Relaxed structures: P63/mmc CuS(0001) on Fm-3m HfN(100)

7 cells of CuS(0001) on 8 of HfN(100), with [1-100] along [011]; the film is strained by −1.8% and −2.9% in the plane and +1.1% along its normal. The learned potential PET-MAD placed the film on the substrate, for up to three pairs of terminations. DFT then relaxed up to 6 Å on each side of the interface, with the rest of the substrate held and the rest of the film rigid, and the same atoms of each slab alone.

The interface (42 Cu, 48 Hf, 48 N and 42 S atoms), relaxed in r2SCAN+rVV10:
180
Lattice="-6.3839 0 0 -3.192 -12.7679 0 0 0 43.2" pbc="T T F"
N -6.377 -9.576 7.484
N -3.185 -9.576 7.484
N -6.377 -6.384 7.484
N -3.185 -6.384 7.484
N -6.377 -3.192 7.484
N -3.185 -3.192 7.484
N -6.377 0 7.484
N -3.185 0 7.484
Hf -7.975 -11.172 7.685
Hf -4.783 -11.172 7.685
Hf -7.975 -7.98 7.685
Hf -4.783 -7.98 7.685
Hf -4.783 -4.788 7.685
Hf -1.591 -4.788 7.685
Hf -4.783 -1.596 7.685
Hf -1.591 -1.596 7.685
N -7.976 -11.172 9.823
N -4.784 -11.172 9.823
Hf -6.382 -9.577 9.845
Hf -3.19 -9.577 9.845
N -7.976 -7.98 9.823
N -4.784 -7.98 9.823
Hf -6.382 -6.385 9.845
Hf -3.19 -6.385 9.845
N -4.784 -4.788 9.823
N -1.592 -4.788 9.823
Hf -6.382 -3.193 9.845
Hf -3.19 -3.193 9.845
N -4.784 -1.597 9.823
N -1.592 -1.597 9.823
Hf -6.382 -0.001 9.845
Hf -3.19 -0.001 9.845
Hf -7.98 -11.172 12.096
Hf -4.788 -11.172 12.096
N -6.384 -9.576 12.096
N -3.192 -9.576 12.096
Hf -7.98 -7.98 12.096
Hf -4.788 -7.98 12.096
N -6.384 -6.384 12.096
N -3.192 -6.384 12.096
Hf -4.788 -4.788 12.096
Hf -1.596 -4.788 12.096
N -6.384 -3.192 12.096
N -3.192 -3.192 12.096
Hf -4.788 -1.596 12.096
Hf -1.596 -1.596 12.096
N -3.192 0 12.096
N 0 0 12.096
N -7.977 -11.172 14.346
N -4.786 -11.172 14.342
N -7.977 -7.982 14.335
N -4.786 -7.982 14.332
N -4.786 -4.786 14.335
N -1.594 -4.784 14.332
N -4.785 -1.596 14.346
N -1.593 -1.594 14.343
Hf -6.383 -9.579 14.359
Hf -3.188 -9.576 14.372
Hf -6.383 -6.387 14.369
Hf -3.19 -6.38 14.369
Hf -6.381 -3.191 14.372
Hf -3.191 -3.188 14.359
Hf -6.38 0 14.377
Hf -3.191 0 14.359
Hf -7.95 -11.173 16.636
Hf -4.805 -11.177 16.636
Hf -7.966 -7.981 16.615
Hf -4.794 -7.988 16.616
Hf -4.772 -4.785 16.616
Hf -1.602 -4.781 16.615
Hf -4.758 -1.592 16.636
Hf -1.614 -1.593 16.637
N -6.38 -9.575 16.698
N -3.185 -9.582 16.672
N -6.379 -6.38 16.703
N -3.188 -6.387 16.704
N -6.377 -3.186 16.672
N -3.188 -3.192 16.697
N -6.376 0 16.673
N -3.186 0 16.7
N -7.973 -11.163 18.807
N -4.768 -11.169 18.782
N -7.981 -7.968 18.769
N -4.776 -7.995 18.75
N -4.79 -4.8 18.771
N -1.583 -4.772 18.75
N -4.781 -1.606 18.808
N -1.576 -1.596 18.783
Hf -3.181 -9.559 19.009
Hf -6.372 -3.208 19.009
Hf -6.366 0 18.999
Hf -6.385 -6.393 19.085
Hf -3.193 -6.375 19.089
Hf -6.382 -9.552 19.306
Hf -3.19 -3.215 19.309
Hf -3.184 0.001 19.372
S -6.287 -11.031 21.344
S -6.306 -7.461 21.306
S -3.113 -5.295 21.306
S -3.096 -1.729 21.344
S -3.227 -12.762 21.411
S -3.186 -9.055 21.38
S -6.381 -3.699 21.382
Cu -7.473 -9.247 22.139
Cu -4.21 -7.133 22.108
Cu -7.402 -5.625 22.11
Cu -4.284 -3.514 22.14
Cu -7.522 -12.765 22.175
Cu -4.213 -10.889 22.256
Cu -1.022 -1.866 22.26
S -4.225 -7.241 24.345
S -7.418 -5.519 24.346
S -7.446 -12.764 24.396
S -4.244 -10.915 24.45
S -7.432 -9.137 24.37
S -4.243 -3.623 24.371
S -1.053 -1.843 24.453
Cu -9.562 -12.762 25.124
Cu -6.374 -10.948 25.129
Cu -3.166 -9.058 25.093
Cu -6.332 -7.327 25.082
Cu -3.142 -5.431 25.085
Cu -6.36 -3.699 25.093
Cu -3.184 -1.811 25.131
S -9.531 -12.765 27.537
Cu -5.263 -12.765 27.538
Cu -8.455 -10.941 27.538
S -6.339 -10.941 27.537
Cu -5.263 -9.117 27.538
S -3.147 -9.117 27.537
S -6.339 -7.293 27.537
Cu -2.071 -7.293 27.538
Cu -5.263 -5.469 27.538
S -3.147 -5.469 27.537
S -6.339 -3.645 27.537
Cu -2.071 -3.645 27.538
Cu -5.263 -1.821 27.538
S -3.147 -1.821 27.537
Cu -9.524 -12.766 29.865
Cu -6.332 -10.942 29.865
Cu -3.14 -9.118 29.865
Cu -6.332 -7.294 29.865
Cu -3.14 -5.47 29.865
Cu -6.332 -3.646 29.865
Cu -3.14 -1.822 29.865
S -7.406 -12.765 30.605
S -4.214 -10.941 30.605
S -7.406 -9.118 30.605
S -4.214 -7.294 30.605
S -7.406 -5.47 30.605
S -4.214 -3.646 30.605
S -1.022 -1.822 30.605
S -4.213 -10.949 32.694
S -7.405 -9.125 32.694
S -4.213 -7.301 32.694
S -7.405 -5.477 32.694
S -4.213 -3.653 32.694
S -1.021 -1.829 32.694
S -4.213 -0.005 32.694
Cu -8.48 -10.948 33.481
Cu -5.288 -9.124 33.481
Cu -2.096 -7.3 33.481
Cu -5.288 -5.476 33.481
Cu -2.096 -3.652 33.481
Cu -5.288 -1.828 33.481
Cu -2.096 -0.004 33.481
S -8.487 -10.95 35.758
Cu -6.37 -10.95 35.79
S -5.295 -9.126 35.758
Cu -3.178 -9.126 35.79
Cu -6.37 -7.302 35.79
S -2.103 -7.302 35.758
S -5.295 -5.478 35.758
Cu -3.178 -5.478 35.79
Cu -6.37 -3.654 35.79
S -2.103 -3.654 35.758
S -5.295 -1.83 35.758
Cu -3.178 -1.83 35.79
Cu -6.37 -0.006 35.79
S -2.103 -0.006 35.758

The strained slab of P63/mmc CuS(0001) alone (42 Cu and 42 S atoms), relaxed in r2SCAN+rVV10:
84
Lattice="-6.3839 0 0 -3.192 -12.7679 0 0 0 26.88" pbc="T T F"
Cu -5.287 -12.763 6.583
Cu -8.479 -10.939 6.583
Cu -5.287 -9.115 6.583
Cu -2.095 -7.291 6.583
Cu -5.287 -5.468 6.582
Cu -2.095 -3.643 6.583
Cu -5.287 -1.819 6.582
S -7.403 -12.763 6.838
S -4.211 -10.939 6.838
S -7.403 -9.115 6.838
S -4.211 -7.291 6.838
S -7.403 -5.467 6.838
S -4.211 -3.643 6.838
S -1.019 -1.819 6.838
S -4.21 -10.945 9.008
S -7.402 -9.121 9.008
S -4.21 -7.297 9.008
S -7.402 -5.473 9.008
S -4.21 -3.649 9.008
S -1.018 -1.825 9.008
S -4.21 -0.001 9.008
Cu -9.521 -12.766 9.779
Cu -6.329 -10.942 9.779
Cu -3.137 -9.118 9.779
Cu -6.329 -7.294 9.779
Cu -3.137 -5.47 9.779
Cu -6.329 -3.646 9.779
Cu -3.137 -1.822 9.779
S -9.512 -12.756 12.063
Cu -5.244 -12.756 12.064
Cu -8.436 -10.932 12.064
S -6.32 -10.932 12.063
Cu -5.244 -9.108 12.064
S -3.128 -9.108 12.063
S -6.32 -7.284 12.063
Cu -2.052 -7.284 12.064
Cu -5.244 -5.46 12.064
S -3.128 -5.46 12.063
S -6.32 -3.636 12.063
Cu -2.052 -3.636 12.064
Cu -5.244 -1.812 12.064
S -3.128 -1.812 12.063
Cu -9.504 -12.757 14.392
Cu -6.312 -10.933 14.392
Cu -3.12 -9.109 14.392
Cu -6.312 -7.285 14.392
Cu -3.12 -5.461 14.392
Cu -6.312 -3.637 14.392
Cu -3.12 -1.813 14.392
S -7.387 -12.756 15.132
S -4.195 -10.932 15.132
S -7.387 -9.108 15.132
S -4.195 -7.285 15.132
S -7.387 -5.46 15.132
S -4.195 -3.636 15.132
S -1.003 -1.812 15.132
S -7.386 -12.764 17.221
S -4.194 -10.94 17.221
S -7.386 -9.116 17.221
S -4.194 -7.292 17.221
S -7.386 -5.468 17.221
S -4.194 -3.644 17.221
S -1.002 -1.82 17.221
Cu -5.269 -12.763 18.008
Cu -8.46 -10.939 18.008
Cu -5.269 -9.115 18.008
Cu -2.076 -7.291 18.008
Cu -5.269 -5.467 18.008
Cu -2.076 -3.643 18.008
Cu -5.269 -1.819 18.008
Cu -9.543 -12.765 20.317
S -5.276 -12.765 20.284
S -8.467 -10.941 20.284
Cu -6.351 -10.941 20.317
S -5.276 -9.117 20.284
Cu -3.159 -9.117 20.317
Cu -6.351 -7.293 20.317
S -2.084 -7.293 20.284
S -5.276 -5.469 20.284
Cu -3.159 -5.469 20.317
Cu -6.351 -3.645 20.317
S -2.084 -3.645 20.284
S -5.276 -1.821 20.284
Cu -3.159 -1.821 20.317

The interface (42 Cu, 48 Hf, 48 N and 42 S atoms), relaxed in r2SCAN+rVV10:
180
Lattice="-6.3839 0 0 -3.192 -12.7679 0 0 0 40.96" pbc="T T F"
N -6.377 -9.576 6.649
N -3.185 -9.576 6.649
N -6.377 -6.384 6.649
N -3.185 -6.384 6.649
N -6.377 -3.192 6.649
N -3.185 -3.192 6.649
N -6.377 0 6.649
N -3.185 0 6.649
Hf -7.975 -11.172 6.85
Hf -4.783 -11.172 6.85
Hf -7.975 -7.98 6.85
Hf -4.783 -7.98 6.85
Hf -4.783 -4.788 6.85
Hf -1.591 -4.788 6.85
Hf -4.783 -1.596 6.85
Hf -1.591 -1.596 6.85
N -7.976 -11.172 8.988
N -4.784 -11.172 8.988
Hf -6.382 -9.577 9.009
Hf -3.19 -9.577 9.009
N -7.976 -7.98 8.988
N -4.784 -7.98 8.988
Hf -6.382 -6.385 9.009
Hf -3.19 -6.385 9.009
N -4.784 -4.788 8.988
N -1.592 -4.788 8.988
Hf -6.382 -3.193 9.009
Hf -3.19 -3.193 9.009
N -4.784 -1.597 8.988
N -1.592 -1.597 8.988
Hf -6.382 -0.001 9.009
Hf -3.19 -0.001 9.009
Hf -7.98 -11.172 11.261
Hf -4.788 -11.172 11.261
N -6.384 -9.576 11.261
N -3.192 -9.576 11.261
Hf -7.98 -7.98 11.261
Hf -4.788 -7.98 11.261
N -6.384 -6.384 11.261
N -3.192 -6.384 11.261
Hf -4.788 -4.788 11.261
Hf -1.596 -4.788 11.261
N -6.384 -3.192 11.261
N -3.192 -3.192 11.261
Hf -4.788 -1.596 11.261
Hf -1.596 -1.596 11.261
N -3.192 0 11.261
N 0 0 11.261
N -7.977 -11.172 13.469
N -4.785 -11.171 13.469
N -7.979 -7.978 13.47
N -4.783 -7.979 13.473
N -4.782 -4.787 13.478
N -1.596 -4.789 13.475
N -4.783 -1.597 13.472
N -1.594 -1.598 13.471
Hf -6.381 -12.767 13.555
Hf -6.38 -9.57 13.56
Hf -3.189 -9.577 13.554
Hf -6.38 -6.381 13.555
Hf -3.191 -6.383 13.552
Hf -6.379 -3.196 13.556
Hf -3.19 -3.192 13.553
Hf -6.379 -0.005 13.56
Hf -7.972 -11.169 15.748
Hf -4.781 -11.173 15.747
Hf -7.967 -7.97 15.754
Hf -4.789 -7.972 15.754
Hf -4.795 -4.79 15.763
Hf -1.578 -4.788 15.762
Hf -4.786 -1.603 15.752
Hf -1.584 -1.605 15.754
N -6.376 -9.574 15.899
N -3.186 -9.573 15.866
N -6.378 -6.382 15.931
N -3.187 -6.381 15.851
N -6.377 -3.194 15.929
N -3.186 -3.196 15.853
N -6.376 -0.001 15.894
N -3.185 -0.002 15.87
N -7.969 -11.162 17.937
N -4.773 -11.182 17.938
N -7.995 -7.975 17.934
N -4.761 -7.983 17.948
N -1.617 -4.789 17.942
N -4.762 -1.591 17.947
N -1.607 -1.603 17.934
N -4.763 -4.787 17.957
Hf -6.378 -12.751 18.113
Hf -6.377 -9.559 18.144
Hf -3.188 -9.592 18.11
Hf -3.193 -6.392 18.102
Hf -3.192 -3.182 18.102
Hf -6.375 -0.016 18.135
Hf -6.378 -3.194 18.246
Hf -6.379 -6.383 18.263
S -6.427 -8.294 20.488
S -6.439 -4.764 20.471
S -6.421 -1.212 20.499
S -6.371 -11.987 20.57
S -3.166 -10.271 20.578
S -3.108 -6.584 20.599
S -3.12 -2.926 20.598
Cu -8.506 -12.165 21.001
Cu -5.304 -10.103 20.979
Cu -5.227 -6.518 21.029
Cu -5.241 -3.002 21.028
Cu -8.494 -8.454 21.233
Cu -2.121 -1.043 21.182
Cu -2.094 -4.75 21.307
Cu -6.294 -12.065 22.909
Cu -3.101 -10.22 22.917
Cu -6.295 -8.409 22.867
Cu -3.099 -6.582 22.94
Cu -6.285 -4.757 22.865
Cu -3.1 -2.933 22.938
Cu -6.298 -1.103 22.869
S -4.172 -12.051 23.66
S -7.361 -10.231 23.66
S -4.186 -8.404 23.665
S -7.354 -6.58 23.662
S -4.182 -4.757 23.667
S -0.971 -2.933 23.661
S -4.186 -1.11 23.664
S -4.175 -12.049 25.765
S -7.366 -10.225 25.765
S -4.175 -8.401 25.765
S -7.366 -6.577 25.765
S -4.175 -4.753 25.765
S -0.982 -2.929 25.765
S -4.175 -1.105 25.765
Cu -8.441 -12.048 26.506
Cu -5.249 -10.224 26.506
Cu -8.441 -8.4 26.506
Cu -5.249 -6.576 26.506
Cu -2.057 -4.752 26.506
Cu -5.249 -2.928 26.506
Cu -2.057 -1.104 26.506
S -8.433 -12.048 28.833
Cu -6.316 -12.047 28.834
S -5.241 -10.224 28.833
Cu -3.124 -10.223 28.834
S -8.433 -8.4 28.833
Cu -6.316 -8.399 28.834
S -5.241 -6.576 28.833
Cu -3.124 -6.575 28.834
Cu -6.316 -4.751 28.834
S -2.049 -4.752 28.833
S -5.241 -2.928 28.833
Cu -3.124 -2.927 28.834
Cu -6.316 -1.103 28.834
S -2.049 -1.104 28.833
Cu -8.461 -12.047 31.141
Cu -5.269 -10.223 31.141
Cu -8.461 -8.399 31.141
Cu -5.269 -6.575 31.141
Cu -2.077 -4.751 31.141
Cu -5.269 -2.927 31.141
Cu -2.077 -1.103 31.141
S -4.193 -12.047 31.872
S -7.385 -10.223 31.872
S -4.193 -8.399 31.872
S -7.385 -6.575 31.872
S -4.193 -4.751 31.872
S -1.001 -2.927 31.872
S -4.193 -1.103 31.872
S -4.199 -12.071 34.057
S -7.391 -10.247 34.057
S -4.199 -8.423 34.057
S -7.391 -6.599 34.057
S -4.199 -4.775 34.057
S -1.007 -2.951 34.057
S -4.199 -1.127 34.057
Cu -6.315 -12.069 34.332
Cu -3.123 -10.245 34.332
Cu -6.315 -8.421 34.332
Cu -3.123 -6.597 34.332
Cu -6.315 -4.773 34.332
Cu -3.123 -2.949 34.332
Cu -6.315 -1.125 34.332

The strained slab of P63/mmc CuS(0001) alone (42 Cu and 42 S atoms), relaxed in r2SCAN+rVV10:
84
Lattice="-6.3839 0 0 -3.192 -12.7679 0 0 0 26.88" pbc="T T F"
Cu -8.364 -12.044 6.545
Cu -5.173 -10.217 6.547
Cu -8.366 -8.395 6.541
Cu -5.174 -6.57 6.539
Cu -1.983 -4.746 6.543
Cu -5.174 -2.923 6.539
Cu -1.981 -1.098 6.541
S -6.245 -12.042 6.625
S -3.054 -10.22 6.625
S -6.247 -8.394 6.626
S -3.055 -6.571 6.626
S -6.248 -4.747 6.626
S -3.055 -2.922 6.626
S -6.246 -1.099 6.626
Cu -6.258 -12.042 8.895
Cu -3.066 -10.218 8.895
Cu -6.258 -8.394 8.895
Cu -3.066 -6.57 8.896
Cu -6.258 -4.746 8.896
Cu -3.066 -2.923 8.896
Cu -6.258 -1.098 8.896
S -4.136 -12.039 9.692
S -7.328 -10.215 9.692
S -4.137 -8.392 9.692
S -7.329 -6.567 9.692
S -4.137 -4.744 9.692
S -0.945 -2.919 9.692
S -4.136 -1.095 9.692
S -4.133 -12.036 11.78
S -7.325 -10.212 11.78
S -4.133 -8.388 11.78
S -7.325 -6.564 11.78
S -4.133 -4.74 11.78
S -0.941 -2.916 11.78
S -4.133 -1.092 11.78
Cu -8.399 -12.036 12.52
Cu -5.208 -10.212 12.52
Cu -8.399 -8.388 12.52
Cu -5.208 -6.564 12.52
Cu -2.016 -4.74 12.52
Cu -5.208 -2.916 12.52
Cu -2.016 -1.092 12.52
S -8.391 -12.035 14.847
Cu -6.275 -12.035 14.848
S -5.199 -10.211 14.847
Cu -3.083 -10.211 14.848
S -8.391 -8.387 14.847
Cu -6.275 -8.387 14.848
S -5.199 -6.563 14.847
Cu -3.083 -6.563 14.848
Cu -6.275 -4.739 14.848
S -2.007 -4.739 14.847
S -5.199 -2.915 14.847
Cu -3.083 -2.915 14.848
Cu -6.275 -1.091 14.848
S -2.007 -1.091 14.847
Cu -8.42 -12.034 17.155
Cu -5.228 -10.21 17.155
Cu -8.42 -8.386 17.155
Cu -5.228 -6.562 17.155
Cu -2.036 -4.738 17.155
Cu -5.228 -2.914 17.155
Cu -2.036 -1.09 17.155
S -4.151 -12.035 17.886
S -7.343 -10.211 17.886
S -4.151 -8.387 17.886
S -7.343 -6.563 17.886
S -4.151 -4.739 17.886
S -0.959 -2.915 17.886
S -4.151 -1.091 17.886
S -4.158 -12.058 20.071
S -7.35 -10.234 20.071
S -4.158 -8.41 20.071
S -7.35 -6.586 20.071
S -4.158 -4.762 20.071
S -0.966 -2.938 20.071
S -4.158 -1.114 20.071
Cu -6.274 -12.057 20.346
Cu -3.082 -10.233 20.346
Cu -6.274 -8.409 20.346
Cu -3.082 -6.585 20.346
Cu -6.274 -4.761 20.346
Cu -3.082 -2.937 20.346
Cu -6.274 -1.113 20.346
